Relaxed surfaces of CrMoO3 (R3c)

Miller indices refer to the conventional cell with roughly a = 5.1 Å, c = 13.8 Å. A slab's termination, or an adsorbate's site, needn't be the most stable one. Unless it was free, the lattice is the bulk crystal's, which may come from another functional.

A (0001) slab (6 Cr, 6 Mo and 18 O atoms), relaxed in r2SCAN with the first 12 atoms held:
30
Lattice="5.0811 0 0 -2.5405 4.4004 0 0 0 28.4768" pbc="T T F"
Mo 0 0 11.704
Cr 0 2.934 12.031
O 0.707 1.434 13.08
O -1.653 3.071 13.08
O 0.945 4.296 13.08
Mo 2.541 1.467 14.075
Cr 0 0 14.402
O 1.653 0.137 15.451
O 4.136 1.362 15.451
O 1.833 2.9 15.451
Mo 0 2.934 16.445
Cr 2.541 1.467 16.773
Cr 0 0 7.901
O 3.363 0.124 8.352
O 0.967 1.426 8.352
O 3.292 2.85 8.352
Mo 0 2.934 9.37
Cr 2.541 1.467 9.597
O -0.896 1.59 10.71
O 1.612 2.83 10.71
O -0.716 4.381 10.71
O 0.884 1.578 17.821
O -1.616 2.846 17.821
O 0.732 4.377 17.821
Mo 0 0 18.895
Cr 0 2.934 19.08
O -0.686 1.488 20.185
O 1.595 3.062 20.185
O -0.908 4.251 20.185
Mo 2.541 1.467 20.679

A (01-12) slab (6 Cr, 6 Mo and 18 O atoms, net moment 0.1 μB), relaxed in r2SCAN with the first 10 atoms held:
30
Lattice="5.0811 0 0 0 5.5755 0 0 0 24.4136" pbc="T T F"
O 1.833 1.954 11.032
O 0.707 4.742 11.032
Mo 2.541 0.03 11.527
Mo 0 2.818 11.527
O 4.136 1.145 12.34
O 3.486 3.933 12.34
Cr 2.541 2.324 12.946
Cr 0 5.112 12.946
O 1.653 0.501 13.382
O 0.888 3.288 13.382
O 3.239 1.465 7.348
O 4.383 4.253 7.348
Mo 5.001 2.346 7.818
Mo 2.62 5.134 7.818
O 0.946 0.67 8.559
O 1.594 3.457 8.559
Cr 2.524 1.852 9.17
Cr 0.016 4.64 9.17
O 3.416 0.028 9.63
O 4.206 2.815 9.63
O 3.274 2.43 14.748
O 4.347 5.218 14.748
Mo 2.528 0.521 15.326
Mo 0.013 3.309 15.326
O 0.968 1.655 16.162
O 1.573 4.443 16.162
Cr 4.934 0.054 16.561
Cr 2.688 2.842 16.561
O 3.44 1.1 17.082
O 4.182 3.888 17.082

A (10-14) slab (8 Cr, 8 Mo and 24 O atoms, net moment 4 μB), relaxed in r2SCAN with the first 16 atoms held:
40
Lattice="5.0811 0 0 0 7.5434 0 0 0 24.8732" pbc="T T F"
Mo 0 2.082 10.291
Mo 0 5.854 10.291
Cr 2.541 3.429 10.958
Cr 2.541 7.201 10.958
O 1.833 1.483 11.085
O 3.248 5.255 11.085
O 4.136 2.679 12.052
O 0.945 6.451 12.052
O 1.653 3.632 12.822
O 3.428 7.404 12.822
Mo 2.541 1.733 13.057
Mo 2.541 5.505 13.057
Cr 0 3.08 13.724
Cr 0 6.851 13.724
O 0.707 1.134 13.851
O 4.374 4.906 13.851
O 3.401 0.395 7.294
O 1.68 4.167 7.294
Mo 2.634 2.139 7.618
Mo 2.447 5.91 7.618
Cr 5.059 3.755 8.186
Cr 0.022 7.527 8.186
O 0.721 1.866 8.256
O 4.36 5.638 8.256
O 3.466 3.015 9.243
O 1.615 6.787 9.243
O 4.189 0.221 10.161
O 0.892 3.993 10.161
O 3.555 2.243 14.772
O 1.526 6.015 14.772
O 0.888 3.24 15.589
O 4.193 7.012 15.589
Mo 0.108 1.292 15.911
Mo 4.973 5.063 15.911
Cr 2.633 2.665 16.379
Cr 2.448 6.437 16.379
O 1.841 0.787 16.533
O 3.24 4.559 16.533
O 4.137 1.96 17.266
O 0.944 5.732 17.266
